Relaxed structures from a DFT study of these cases:
- a 2-atom Mo cluster on Cu(100)
- a single Mo adatom on Cu(100)
- a 3-atom Mo cluster on Cu(100)
- a 4-atom Mo cluster on Cu(100)
- a 5-atom Mo cluster on Cu(100)
- a 6-atom Mo cluster on Cu(100)

They can include metastable forms and reference structures, such as a clean host or a free molecule. Learned potentials proposed many of the starting structures, and made any amorphous part.

A slab (Cu80Mo3), relaxed in RPBE with the first 32 atoms held:
83
Lattice="10.3891 0 0 0 10.3891 0 0 0 26.409" pbc="T T F"
Cu 0 0 2.063
Cu 2.598 0 2.063
Cu 5.194 0 2.063
Cu 7.792 0 2.063
Cu 0 2.598 2.063
Cu 2.598 2.598 2.063
Cu 5.194 2.598 2.063
Cu 7.792 2.598 2.063
Cu 0 5.194 2.063
Cu 2.598 5.194 2.063
Cu 5.194 5.194 2.063
Cu 7.792 5.194 2.063
Cu 0 7.792 2.063
Cu 2.598 7.792 2.063
Cu 5.194 7.792 2.063
Cu 7.792 7.792 2.063
Cu 1.299 1.299 3.9
Cu 3.896 1.299 3.9
Cu 6.493 1.299 3.9
Cu 9.091 1.299 3.9
Cu 1.299 3.896 3.9
Cu 3.896 3.896 3.9
Cu 6.493 3.896 3.9
Cu 9.091 3.896 3.9
Cu 1.299 6.493 3.9
Cu 3.896 6.493 3.9
Cu 6.493 6.493 3.9
Cu 9.091 6.493 3.9
Cu 1.299 9.091 3.9
Cu 3.896 9.091 3.9
Cu 6.493 9.091 3.9
Cu 9.091 9.091 3.9
Cu 0.001 0.008 5.743
Cu 2.588 0.01 5.734
Cu 5.194 0.016 5.727
Cu 7.805 0.013 5.735
Cu 2.597 2.597 5.746
Cu 5.199 2.595 5.742
Cu 7.8 2.599 5.743
Cu -0.001 5.195 5.746
Cu 2.583 5.181 5.732
Cu 5.194 5.174 5.726
Cu 7.802 5.185 5.734
Cu 2.577 7.791 5.726
Cu 5.193 7.79 5.732
Cu 7.808 7.791 5.727
Cu 10.387 7.796 5.742
Cu 0.001 2.598 5.754
Cu 3.866 6.463 7.511
Cu 6.505 6.462 7.518
Cu 3.865 9.102 7.518
Cu 6.513 9.11 7.515
Cu 1.319 1.284 7.609
Cu 3.9 1.293 7.591
Cu 6.499 1.298 7.589
Cu 9.098 1.306 7.605
Cu 1.303 3.9 7.593
Cu 3.913 3.894 7.591
Cu 6.494 3.899 7.598
Cu 9.075 3.917 7.609
Cu 1.297 6.511 7.591
Cu 9.085 6.498 7.591
Cu 1.303 9.091 7.598
Cu 9.09 9.096 7.589
Cu 5.183 7.78 9.131
Cu 0.025 -0.001 9.371
Cu 7.796 0.005 9.378
Cu 0.007 2.605 9.362
Cu 2.608 2.596 9.372
Cu 5.201 2.564 9.375
Cu 7.79 2.623 9.372
Cu 2.598 5.196 9.367
Cu 10.388 5.206 9.372
Cu 7.768 5.258 9.443
Cu 7.771 7.805 9.383
Cu 10.357 7.799 9.375
Cu 2.66 10.365 9.443
Cu 5.208 10.367 9.383
Cu 5.224 5.142 9.455
Cu 2.546 7.822 9.455
Mo 3.899 6.495 11.34
Mo 6.111 7.023 11.379
Mo 4.428 8.707 11.379

A slab (Cu80Mo3), relaxed in PBEsol with the first 32 atoms held:
83
Lattice="10.08 0 0 0 10.08 0 0 0 25.623" pbc="T T F"
Cu 0 0 2.002
Cu 2.52 0 2.002
Cu 5.04 0 2.002
Cu 7.56 0 2.002
Cu 0 2.52 2.002
Cu 2.52 2.52 2.002
Cu 5.04 2.52 2.002
Cu 7.56 2.52 2.002
Cu 0 5.04 2.002
Cu 2.52 5.04 2.002
Cu 5.04 5.04 2.002
Cu 7.56 5.04 2.002
Cu 0 7.56 2.002
Cu 2.52 7.56 2.002
Cu 5.04 7.56 2.002
Cu 7.56 7.56 2.002
Cu 1.26 1.26 3.783
Cu 3.78 1.26 3.783
Cu 6.3 1.26 3.783
Cu 8.82 1.26 3.783
Cu 1.26 3.78 3.783
Cu 3.78 3.78 3.783
Cu 6.3 3.78 3.783
Cu 8.82 3.78 3.783
Cu 1.26 6.3 3.783
Cu 3.78 6.3 3.783
Cu 6.3 6.3 3.783
Cu 8.82 6.3 3.783
Cu 1.26 8.82 3.783
Cu 3.78 8.82 3.783
Cu 6.3 8.82 3.783
Cu 8.82 8.82 3.783
Cu 0.002 0.009 5.572
Cu 2.511 0.01 5.562
Cu 5.04 0.014 5.559
Cu 7.574 0.014 5.564
Cu 0 2.521 5.583
Cu 2.52 2.518 5.576
Cu 5.044 2.518 5.572
Cu 7.569 2.522 5.572
Cu 2.505 5.025 5.561
Cu 5.038 5.022 5.558
Cu 7.57 5.031 5.562
Cu 10.078 5.04 5.576
Cu 2.502 7.558 5.558
Cu 5.037 7.557 5.567
Cu 7.574 7.56 5.559
Cu 10.078 7.564 5.571
Cu 3.744 6.264 7.293
Cu 6.317 6.266 7.298
Cu 3.746 8.837 7.297
Cu 6.324 8.844 7.294
Cu 1.28 1.246 7.384
Cu 3.784 1.255 7.367
Cu 6.309 1.264 7.362
Cu 8.828 1.268 7.381
Cu 1.259 3.779 7.365
Cu 3.793 3.773 7.364
Cu 6.303 3.781 7.37
Cu 8.806 3.8 7.384
Cu 1.253 6.313 7.364
Cu 8.815 6.304 7.367
Cu 1.261 8.823 7.369
Cu 8.824 8.829 7.362
Cu 5.026 7.547 8.848
Cu 7.568 0.008 9.109
Cu 0.008 2.528 9.091
Cu 2.53 2.514 9.102
Cu 5.046 2.491 9.105
Cu 7.559 2.547 9.1
Cu 2.509 5.029 9.089
Cu 10.075 5.05 9.102
Cu 7.552 7.582 9.104
Cu 10.051 7.566 9.105
Cu 0.027 10.079 9.1
Cu 5.063 10.072 9.104
Cu 5.068 4.982 9.166
Cu 7.538 5.101 9.171
Cu 2.462 7.588 9.165
Cu 2.581 10.058 9.171
Mo 3.767 6.287 10.997
Mo 5.963 6.808 11.025
Mo 4.285 8.484 11.025

A slab (Cu80Mo3), relaxed in RPBE with the first 32 atoms held:
83
Lattice="10.3891 0 0 0 10.3891 0 0 0 26.409" pbc="T T F"
Cu 0 0 2.063
Cu 2.598 0 2.063
Cu 5.194 0 2.063
Cu 7.792 0 2.063
Cu 0 2.598 2.063
Cu 2.598 2.598 2.063
Cu 5.194 2.598 2.063
Cu 7.792 2.598 2.063
Cu 0 5.194 2.063
Cu 2.598 5.194 2.063
Cu 5.194 5.194 2.063
Cu 7.792 5.194 2.063
Cu 0 7.792 2.063
Cu 2.598 7.792 2.063
Cu 5.194 7.792 2.063
Cu 7.792 7.792 2.063
Cu 1.299 1.299 3.9
Cu 3.896 1.299 3.9
Cu 6.493 1.299 3.9
Cu 9.091 1.299 3.9
Cu 1.299 3.896 3.9
Cu 3.896 3.896 3.9
Cu 6.493 3.896 3.9
Cu 9.091 3.896 3.9
Cu 1.299 6.493 3.9
Cu 3.896 6.493 3.9
Cu 6.493 6.493 3.9
Cu 9.091 6.493 3.9
Cu 1.299 9.091 3.9
Cu 3.896 9.091 3.9
Cu 6.493 9.091 3.9
Cu 9.091 9.091 3.9
Cu 2.599 0 5.737
Cu 5.194 0 5.737
Cu 7.798 0 5.733
Cu 10.383 0 5.734
Cu 0.001 2.591 5.73
Cu 2.603 2.6 5.747
Cu 5.189 2.6 5.747
Cu 7.791 2.591 5.73
Cu 0.002 5.195 5.728
Cu 2.602 5.195 5.744
Cu 5.19 5.195 5.744
Cu 7.79 5.195 5.728
Cu 0.001 7.798 5.73
Cu 2.604 7.79 5.747
Cu 5.189 7.79 5.747
Cu 7.791 7.798 5.73
Cu 1.299 1.292 7.574
Cu 3.896 1.305 7.583
Cu 6.493 1.292 7.574
Cu 9.091 1.302 7.584
Cu 1.292 3.888 7.56
Cu 3.896 3.915 7.615
Cu 6.5 3.888 7.561
Cu 9.091 3.889 7.56
Cu 1.292 6.502 7.56
Cu 3.896 6.474 7.615
Cu 6.5 6.501 7.561
Cu 9.091 6.5 7.56
Cu 1.299 9.097 7.574
Cu 3.897 9.084 7.583
Cu 6.493 9.097 7.574
Cu 9.091 9.088 7.584
Cu 7.839 5.195 9.339
Cu 10.342 5.195 9.339
Cu 0.003 0 9.351
Cu 2.604 0 9.364
Cu 5.189 0 9.364
Cu 7.789 0 9.351
Cu 0.002 2.603 9.353
Cu 2.571 2.567 9.393
Cu 5.221 2.567 9.396
Cu 7.791 2.603 9.353
Cu 2.432 5.195 9.394
Cu 5.357 5.194 9.395
Cu 0.002 7.786 9.353
Cu 2.571 7.822 9.393
Cu 5.222 7.822 9.396
Cu 7.791 7.786 9.353
Mo 3.898 4.03 11.247
Mo 3.898 6.359 11.247
Mo 3.955 5.195 13.18

A slab (Cu80Mo3), relaxed in PBEsol with the first 32 atoms held:
83
Lattice="10.08 0 0 0 10.08 0 0 0 25.623" pbc="T T F"
Cu 0 0 2.002
Cu 2.52 0 2.002
Cu 5.04 0 2.002
Cu 7.56 0 2.002
Cu 0 2.52 2.002
Cu 2.52 2.52 2.002
Cu 5.04 2.52 2.002
Cu 7.56 2.52 2.002
Cu 0 5.04 2.002
Cu 2.52 5.04 2.002
Cu 5.04 5.04 2.002
Cu 7.56 5.04 2.002
Cu 0 7.56 2.002
Cu 2.52 7.56 2.002
Cu 5.04 7.56 2.002
Cu 7.56 7.56 2.002
Cu 1.26 1.26 3.783
Cu 3.78 1.26 3.783
Cu 6.3 1.26 3.783
Cu 8.82 1.26 3.783
Cu 1.26 3.78 3.783
Cu 3.78 3.78 3.783
Cu 6.3 3.78 3.783
Cu 8.82 3.78 3.783
Cu 1.26 6.3 3.783
Cu 3.78 6.3 3.783
Cu 6.3 6.3 3.783
Cu 8.82 6.3 3.783
Cu 1.26 8.82 3.783
Cu 3.78 8.82 3.783
Cu 6.3 8.82 3.783
Cu 8.82 8.82 3.783
Cu 2.521 0 5.566
Cu 5.039 0 5.566
Cu 7.567 0 5.563
Cu 10.074 0 5.563
Cu 0 2.514 5.561
Cu 2.526 2.523 5.577
Cu 5.034 2.523 5.577
Cu 7.559 2.515 5.561
Cu 0.002 5.04 5.56
Cu 2.525 5.04 5.574
Cu 5.035 5.04 5.574
Cu 7.558 5.04 5.56
Cu 0 7.566 5.561
Cu 2.526 7.557 5.576
Cu 5.034 7.557 5.577
Cu 7.559 7.565 5.561
Cu 1.258 1.252 7.347
Cu 6.303 1.252 7.347
Cu 1.252 3.771 7.338
Cu 6.308 3.771 7.339
Cu 8.82 3.774 7.34
Cu 1.252 6.309 7.338
Cu 6.308 6.309 7.338
Cu 8.82 6.306 7.34
Cu 1.258 8.828 7.347
Cu 6.303 8.828 7.347
Cu 3.78 1.264 7.357
Cu 8.82 1.262 7.361
Cu 3.78 3.797 7.393
Cu 3.78 6.283 7.393
Cu 3.78 8.816 7.357
Cu 8.82 8.818 7.361
Cu 0.004 0 9.081
Cu 2.526 0 9.095
Cu 5.034 0 9.094
Cu 7.557 0 9.08
Cu 0.001 2.525 9.083
Cu 2.488 2.481 9.111
Cu 5.073 2.481 9.113
Cu 7.56 2.525 9.083
Cu 2.363 5.04 9.115
Cu 5.195 5.04 9.116
Cu 7.604 5.04 9.074
Cu 10.035 5.04 9.074
Cu 0.001 7.555 9.083
Cu 2.488 7.599 9.111
Cu 5.073 7.599 9.113
Cu 7.56 7.555 9.083
Mo 3.781 3.87 10.907
Mo 3.781 6.211 10.907
Mo 3.839 5.04 12.797

A slab (Cu80Mo4), relaxed in r2SCAN+rVV10 with the first 32 atoms held:
84
Lattice="10.0709 0 0 0 10.0709 0 0 0 25.6" pbc="T T F"
Cu 0 0 2
Cu 2.518 0 2
Cu 5.035 0 2
Cu 7.553 0 2
Cu 0 2.518 2
Cu 2.518 2.518 2
Cu 5.035 2.518 2
Cu 7.553 2.518 2
Cu 0 5.035 2
Cu 2.518 5.035 2
Cu 5.035 5.035 2
Cu 7.553 5.035 2
Cu 0 7.553 2
Cu 2.518 7.553 2
Cu 5.035 7.553 2
Cu 7.553 7.553 2
Cu 1.259 1.259 3.78
Cu 3.777 1.259 3.78
Cu 6.294 1.259 3.78
Cu 8.812 1.259 3.78
Cu 1.259 3.777 3.78
Cu 3.777 3.777 3.78
Cu 6.294 3.777 3.78
Cu 8.812 3.777 3.78
Cu 1.259 6.294 3.78
Cu 3.777 6.294 3.78
Cu 6.294 6.294 3.78
Cu 8.812 6.294 3.78
Cu 1.259 8.812 3.78
Cu 3.777 8.812 3.78
Cu 6.294 8.812 3.78
Cu 8.812 8.812 3.78
Cu 2.509 0.009 5.567
Cu 5.035 0.009 5.563
Cu 7.556 0.003 5.563
Cu 10.069 0.003 5.569
Cu 0 2.518 5.564
Cu 2.515 2.519 5.569
Cu 5.035 2.518 5.559
Cu 7.556 2.516 5.569
Cu 0.002 5.032 5.569
Cu 2.515 5.032 5.563
Cu 5.036 5.027 5.563
Cu 7.562 5.027 5.568
Cu 0 7.553 5.559
Cu 2.509 7.553 5.562
Cu 5.035 7.553 5.568
Cu 7.562 7.553 5.562
Cu 3.78 1.267 7.349
Cu 6.291 3.769 7.349
Cu 3.765 6.283 7.327
Cu 6.306 6.283 7.324
Cu 8.82 6.298 7.349
Cu 1.251 8.809 7.349
Cu 3.765 8.824 7.324
Cu 6.306 8.824 7.327
Cu 8.8 1.247 7.37
Cu 1.246 1.272 7.356
Cu 6.296 1.254 7.356
Cu 1.271 3.788 7.37
Cu 3.775 3.781 7.356
Cu 8.825 3.764 7.356
Cu 1.264 6.292 7.356
Cu 8.807 8.814 7.356
Cu 5.035 7.553 8.975
Cu 2.488 0.03 9.069
Cu 5.046 0.056 9.132
Cu 0 2.518 9.093
Cu 2.523 2.531 9.1
Cu 5.035 2.518 9.1
Cu 7.548 2.504 9.1
Cu 0.014 5.041 9.1
Cu 5.026 4.98 9.132
Cu 7.583 5.006 9.069
Cu 2.462 7.543 9.132
Cu 0 7.553 9.1
Cu 7.609 7.563 9.132
Cu 10.057 10.066 9.1
Cu 2.538 5.056 9.168
Cu 7.533 10.051 9.168
Mo 6.327 6.263 10.981
Mo 3.745 8.844 10.981
Mo 4.031 6.55 11.108
Mo 6.04 8.557 11.108

A slab (Cu80Mo4, net moment 0.7 μB), relaxed in r2SCAN+rVV10 with the first 32 atoms held:
84
Lattice="10.0709 0 0 0 10.0709 0 0 0 25.6" pbc="T T F"
Cu 0 0 2
Cu 2.518 0 2
Cu 5.035 0 2
Cu 7.553 0 2
Cu 0 2.518 2
Cu 2.518 2.518 2
Cu 5.035 2.518 2
Cu 7.553 2.518 2
Cu 0 5.035 2
Cu 2.518 5.035 2
Cu 5.035 5.035 2
Cu 7.553 5.035 2
Cu 0 7.553 2
Cu 2.518 7.553 2
Cu 5.035 7.553 2
Cu 7.553 7.553 2
Cu 1.259 1.259 3.78
Cu 3.777 1.259 3.78
Cu 6.294 1.259 3.78
Cu 8.812 1.259 3.78
Cu 1.259 3.777 3.78
Cu 3.777 3.777 3.78
Cu 6.294 3.777 3.78
Cu 8.812 3.777 3.78
Cu 1.259 6.294 3.78
Cu 3.777 6.294 3.78
Cu 6.294 6.294 3.78
Cu 8.812 6.294 3.78
Cu 1.259 8.812 3.78
Cu 3.777 8.812 3.78
Cu 6.294 8.812 3.78
Cu 8.812 8.812 3.78
Cu 0.002 0.004 5.556
Cu 2.514 0 5.56
Cu 2.513 2.526 5.561
Cu 5.038 2.523 5.565
Cu 7.55 2.522 5.566
Cu 10.069 2.531 5.557
Cu 0.005 5.033 5.563
Cu 2.516 5.037 5.569
Cu 5.033 5.035 5.57
Cu 7.552 5.033 5.569
Cu 0.002 7.549 5.561
Cu 2.521 7.548 5.567
Cu 5.041 7.545 5.565
Cu 7.551 7.549 5.572
Cu 5.04 10.066 5.568
Cu 7.551 10.066 5.571
Cu 1.244 1.278 7.334
Cu 3.767 1.27 7.317
Cu 6.302 1.257 7.345
Cu 8.818 1.274 7.333
Cu 8.823 6.284 7.345
Cu 1.259 8.812 7.34
Cu 3.779 8.794 7.332
Cu 8.825 8.815 7.335
Cu 1.256 3.785 7.369
Cu 3.773 3.778 7.36
Cu 6.29 3.769 7.366
Cu 8.806 3.774 7.362
Cu 1.26 6.298 7.356
Cu 3.784 6.295 7.368
Cu 6.289 6.286 7.362
Cu 6.292 8.799 7.37
Cu 4.968 0.008 9.04
Cu 0.031 0.002 9.098
Cu 2.47 0.046 9.06
Cu 7.668 0.033 9.089
Cu 2.507 2.532 9.092
Cu 5.019 2.515 9.117
Cu 7.54 2.533 9.148
Cu 10.053 2.514 9.093
Cu 5.032 5 9.112
Cu 7.553 5.03 9.102
Cu 10.07 5.041 9.091
Cu 2.523 5.056 9.102
Cu 7.595 7.519 9.072
Cu 0.002 7.564 9.103
Cu 2.498 7.557 9.105
Cu 5.048 7.474 9.191
Mo 6.108 0.986 10.997
Mo 6.462 8.888 10.973
Mo 3.741 8.958 11.009
Mo 4.742 9.683 12.721

A slab (Cu80Mo4), relaxed in RPBE with the first 32 atoms held:
84
Lattice="10.3891 0 0 0 10.3891 0 0 0 26.409" pbc="T T F"
Cu 0 0 2.063
Cu 2.598 0 2.063
Cu 5.194 0 2.063
Cu 7.792 0 2.063
Cu 0 2.598 2.063
Cu 2.598 2.598 2.063
Cu 5.194 2.598 2.063
Cu 7.792 2.598 2.063
Cu 0 5.194 2.063
Cu 2.598 5.194 2.063
Cu 5.194 5.194 2.063
Cu 7.792 5.194 2.063
Cu 0 7.792 2.063
Cu 2.598 7.792 2.063
Cu 5.194 7.792 2.063
Cu 7.792 7.792 2.063
Cu 1.299 1.299 3.9
Cu 3.896 1.299 3.9
Cu 6.493 1.299 3.9
Cu 9.091 1.299 3.9
Cu 1.299 3.896 3.9
Cu 3.896 3.896 3.9
Cu 6.493 3.896 3.9
Cu 9.091 3.896 3.9
Cu 1.299 6.493 3.9
Cu 3.896 6.493 3.9
Cu 6.493 6.493 3.9
Cu 9.091 6.493 3.9
Cu 1.299 9.091 3.9
Cu 3.896 9.091 3.9
Cu 6.493 9.091 3.9
Cu 9.091 9.091 3.9
Cu 0 0.002 5.742
Cu 2.59 0.008 5.74
Cu 5.195 0.01 5.733
Cu 7.795 0.004 5.735
Cu 0 2.598 5.74
Cu 2.595 2.598 5.742
Cu 5.195 2.598 5.731
Cu 7.794 2.597 5.742
Cu 0 5.192 5.742
Cu 2.594 5.191 5.735
Cu 5.194 5.185 5.734
Cu 7.8 5.187 5.74
Cu 0 7.792 5.731
Cu 2.588 7.792 5.733
Cu 5.195 7.792 5.736
Cu 7.801 7.792 5.733
Cu 3.886 6.484 7.55
Cu 6.501 6.486 7.546
Cu 3.889 9.098 7.546
Cu 6.503 9.1 7.55
Cu 1.29 1.308 7.583
Cu 3.903 1.301 7.576
Cu 6.494 1.29 7.583
Cu 9.076 1.284 7.597
Cu 1.313 3.91 7.597
Cu 3.895 3.905 7.583
Cu 6.487 3.893 7.576
Cu 9.099 3.887 7.583
Cu 1.307 6.493 7.583
Cu 9.093 6.5 7.576
Cu 1.296 9.084 7.576
Cu 9.082 9.091 7.583
Cu 5.195 7.792 9.246
Cu 2.576 0.021 9.346
Cu 7.813 5.174 9.346
Cu 5.21 0.054 9.425
Cu 0 2.598 9.359
Cu 2.603 2.61 9.366
Cu 5.195 2.597 9.362
Cu 7.787 2.585 9.366
Cu 5.179 5.141 9.425
Cu 0.012 5.2 9.366
Cu 0 7.792 9.362
Cu 2.544 7.777 9.424
Cu 7.846 7.807 9.425
Cu 10.377 10.384 9.366
Cu 2.625 5.222 9.451
Cu 7.765 10.362 9.451
Mo 6.496 6.491 11.277
Mo 3.893 9.093 11.277
Mo 4.19 6.788 11.436
Mo 6.199 8.796 11.437

A slab (Cu80Mo4), relaxed in PBEsol with the first 32 atoms held:
84
Lattice="10.08 0 0 0 10.08 0 0 0 25.623" pbc="T T F"
Cu 0 0 2.002
Cu 2.52 0 2.002
Cu 5.04 0 2.002
Cu 7.56 0 2.002
Cu 0 2.52 2.002
Cu 2.52 2.52 2.002
Cu 5.04 2.52 2.002
Cu 7.56 2.52 2.002
Cu 0 5.04 2.002
Cu 2.52 5.04 2.002
Cu 5.04 5.04 2.002
Cu 7.56 5.04 2.002
Cu 0 7.56 2.002
Cu 2.52 7.56 2.002
Cu 5.04 7.56 2.002
Cu 7.56 7.56 2.002
Cu 1.26 1.26 3.783
Cu 3.78 1.26 3.783
Cu 6.3 1.26 3.783
Cu 8.82 1.26 3.783
Cu 1.26 3.78 3.783
Cu 3.78 3.78 3.783
Cu 6.3 3.78 3.783
Cu 8.82 3.78 3.783
Cu 1.26 6.3 3.783
Cu 3.78 6.3 3.783
Cu 6.3 6.3 3.783
Cu 8.82 6.3 3.783
Cu 1.26 8.82 3.783
Cu 3.78 8.82 3.783
Cu 6.3 8.82 3.783
Cu 8.82 8.82 3.783
Cu -0.001 0.003 5.57
Cu 2.512 0.008 5.569
Cu 5.04 0.008 5.565
Cu 7.563 0.003 5.565
Cu 0 2.52 5.568
Cu 2.518 2.521 5.571
Cu 5.04 2.52 5.561
Cu 7.563 2.519 5.57
Cu 0.001 5.037 5.571
Cu 2.518 5.037 5.565
Cu 5.04 5.032 5.566
Cu 7.568 5.032 5.57
Cu 0 7.56 5.561
Cu 2.512 7.56 5.565
Cu 5.04 7.56 5.571
Cu 7.568 7.56 5.565
Cu 3.768 6.288 7.332
Cu 6.312 6.288 7.329
Cu 3.768 8.832 7.329
Cu 6.312 8.832 7.332
Cu 8.807 1.247 7.371
Cu 1.247 1.273 7.356
Cu 3.784 1.267 7.351
Cu 6.303 1.255 7.357
Cu 1.273 3.793 7.371
Cu 3.778 3.785 7.357
Cu 6.296 3.773 7.351
Cu 8.833 3.767 7.356
Cu 1.265 6.298 7.357
Cu 8.827 6.304 7.351
Cu 1.253 8.816 7.351
Cu 8.815 8.822 7.357
Cu 5.04 7.56 8.977
Cu 2.488 0.032 9.07
Cu 5.054 0.06 9.139
Cu 0 2.52 9.089
Cu 2.525 2.535 9.097
Cu 5.04 2.52 9.096
Cu 7.556 2.505 9.097
Cu 0.015 5.045 9.097
Cu 5.026 4.981 9.139
Cu 7.592 5.008 9.07
Cu 2.46 7.546 9.139
Cu 0 7.56 9.096
Cu 7.62 7.574 9.139
Cu 10.065 10.076 9.097
Cu 2.542 5.061 9.172
Cu 7.539 10.059 9.172
Mo 6.329 6.271 10.945
Mo 3.751 8.849 10.945
Mo 4.043 6.563 11.098
Mo 6.037 8.556 11.098

A slab (Cu80Mo4), relaxed in RPBE with the first 32 atoms held:
84
Lattice="10.3891 0 0 0 10.3891 0 0 0 26.409" pbc="T T F"
Cu 0 0 2.063
Cu 2.598 0 2.063
Cu 5.194 0 2.063
Cu 7.792 0 2.063
Cu 0 2.598 2.063
Cu 2.598 2.598 2.063
Cu 5.194 2.598 2.063
Cu 7.792 2.598 2.063
Cu 0 5.194 2.063
Cu 2.598 5.194 2.063
Cu 5.194 5.194 2.063
Cu 7.792 5.194 2.063
Cu 0 7.792 2.063
Cu 2.598 7.792 2.063
Cu 5.194 7.792 2.063
Cu 7.792 7.792 2.063
Cu 1.299 1.299 3.9
Cu 3.896 1.299 3.9
Cu 6.493 1.299 3.9
Cu 9.091 1.299 3.9
Cu 1.299 3.896 3.9
Cu 3.896 3.896 3.9
Cu 6.493 3.896 3.9
Cu 9.091 3.896 3.9
Cu 1.299 6.493 3.9
Cu 3.896 6.493 3.9
Cu 6.493 6.493 3.9
Cu 9.091 6.493 3.9
Cu 1.299 9.091 3.9
Cu 3.896 9.091 3.9
Cu 6.493 9.091 3.9
Cu 9.091 9.091 3.9
Cu 0.001 0.003 5.729
Cu 2.593 0 5.731
Cu 2.593 2.607 5.733
Cu 5.197 2.603 5.736
Cu 7.788 2.602 5.739
Cu 10.386 2.61 5.73
Cu 0.006 5.193 5.736
Cu 2.595 5.196 5.742
Cu 5.193 5.195 5.743
Cu 7.792 5.192 5.741
Cu 0.002 7.787 5.734
Cu 2.601 7.786 5.739
Cu 5.201 7.783 5.737
Cu 7.79 7.788 5.745
Cu 5.199 10.385 5.739
Cu 7.79 10.383 5.743
Cu 3.886 1.31 7.538
Cu 1.285 1.317 7.559
Cu 6.502 1.293 7.568
Cu 9.091 1.31 7.562
Cu 1.295 3.905 7.592
Cu 3.894 3.895 7.586
Cu 6.491 3.886 7.592
Cu 9.081 3.89 7.589
Cu 1.305 6.501 7.584
Cu 3.905 6.499 7.597
Cu 6.487 6.488 7.59
Cu 9.101 6.485 7.571
Cu 1.301 9.089 7.564
Cu 3.901 9.073 7.555
Cu 6.491 9.078 7.596
Cu 9.099 9.095 7.564
Cu 2.551 0.041 9.34
Cu 5.122 0.015 9.308
Cu 0.036 0.003 9.361
Cu 7.913 0.035 9.39
Cu 2.586 2.611 9.357
Cu 5.187 2.587 9.395
Cu 7.769 2.605 9.439
Cu 10.37 2.594 9.362
Cu 0 5.199 9.358
Cu 2.603 5.215 9.369
Cu 5.191 5.155 9.376
Cu 7.793 5.187 9.369
Cu 0.007 7.802 9.368
Cu 2.589 7.807 9.396
Cu 7.832 7.759 9.352
Cu 5.205 7.713 9.484
Mo 6.286 0.961 11.308
Mo 6.639 9.173 11.29
Mo 3.919 9.295 11.341
Mo 4.93 9.967 13.08

A slab (Cu80Mo4), relaxed in PBEsol with the first 32 atoms held:
84
Lattice="10.08 0 0 0 10.08 0 0 0 25.623" pbc="T T F"
Cu 0 0 2.002
Cu 2.52 0 2.002
Cu 5.04 0 2.002
Cu 7.56 0 2.002
Cu 0 2.52 2.002
Cu 2.52 2.52 2.002
Cu 5.04 2.52 2.002
Cu 7.56 2.52 2.002
Cu 0 5.04 2.002
Cu 2.52 5.04 2.002
Cu 5.04 5.04 2.002
Cu 7.56 5.04 2.002
Cu 0 7.56 2.002
Cu 2.52 7.56 2.002
Cu 5.04 7.56 2.002
Cu 7.56 7.56 2.002
Cu 1.26 1.26 3.783
Cu 3.78 1.26 3.783
Cu 6.3 1.26 3.783
Cu 8.82 1.26 3.783
Cu 1.26 3.78 3.783
Cu 3.78 3.78 3.783
Cu 6.3 3.78 3.783
Cu 8.82 3.78 3.783
Cu 1.26 6.3 3.783
Cu 3.78 6.3 3.783
Cu 6.3 6.3 3.783
Cu 8.82 6.3 3.783
Cu 1.26 8.82 3.783
Cu 3.78 8.82 3.783
Cu 6.3 8.82 3.783
Cu 8.82 8.82 3.783
Cu 0.001 0.003 5.559
Cu 2.518 0 5.563
Cu 2.516 2.529 5.563
Cu 5.043 2.525 5.566
Cu 7.556 2.524 5.569
Cu 10.077 2.534 5.558
Cu 0.005 5.038 5.566
Cu 2.517 5.041 5.569
Cu 5.039 5.04 5.573
Cu 7.559 5.038 5.572
Cu 0.002 7.555 5.563
Cu 2.523 7.555 5.569
Cu 5.046 7.553 5.569
Cu 7.557 7.557 5.575
Cu 5.045 10.075 5.572
Cu 7.557 10.074 5.574
Cu 1.245 1.28 7.333
Cu 3.771 1.274 7.316
Cu 8.826 1.276 7.335
Cu 8.831 6.289 7.346
Cu 1.262 8.819 7.341
Cu 3.782 8.8 7.336
Cu 8.832 8.821 7.338
Cu 6.31 1.258 7.35
Cu 1.256 3.787 7.369
Cu 3.776 3.782 7.36
Cu 6.297 3.772 7.368
Cu 8.812 3.778 7.363
Cu 1.263 6.305 7.359
Cu 3.785 6.3 7.368
Cu 6.294 6.294 7.366
Cu 6.3 8.806 7.379
Cu 4.972 0.014 9.036
Cu 0.036 0.003 9.095
Cu 2.47 0.05 9.064
Cu 7.689 0.035 9.104
Cu 2.509 2.533 9.091
Cu 5.023 2.522 9.12
Cu 10.062 2.515 9.092
Cu -0.001 5.045 9.088
Cu 5.037 5.002 9.109
Cu 7.559 5.035 9.101
Cu 2.525 5.057 9.097
Cu 7.602 7.523 9.08
Cu 0.003 7.57 9.098
Cu 2.5 7.564 9.118
Cu 7.548 2.537 9.157
Cu 5.041 7.471 9.198
Mo 6.433 8.889 10.939
Mo 6.122 0.997 10.961
Mo 3.757 9.008 10.984
Mo 4.784 9.746 12.684
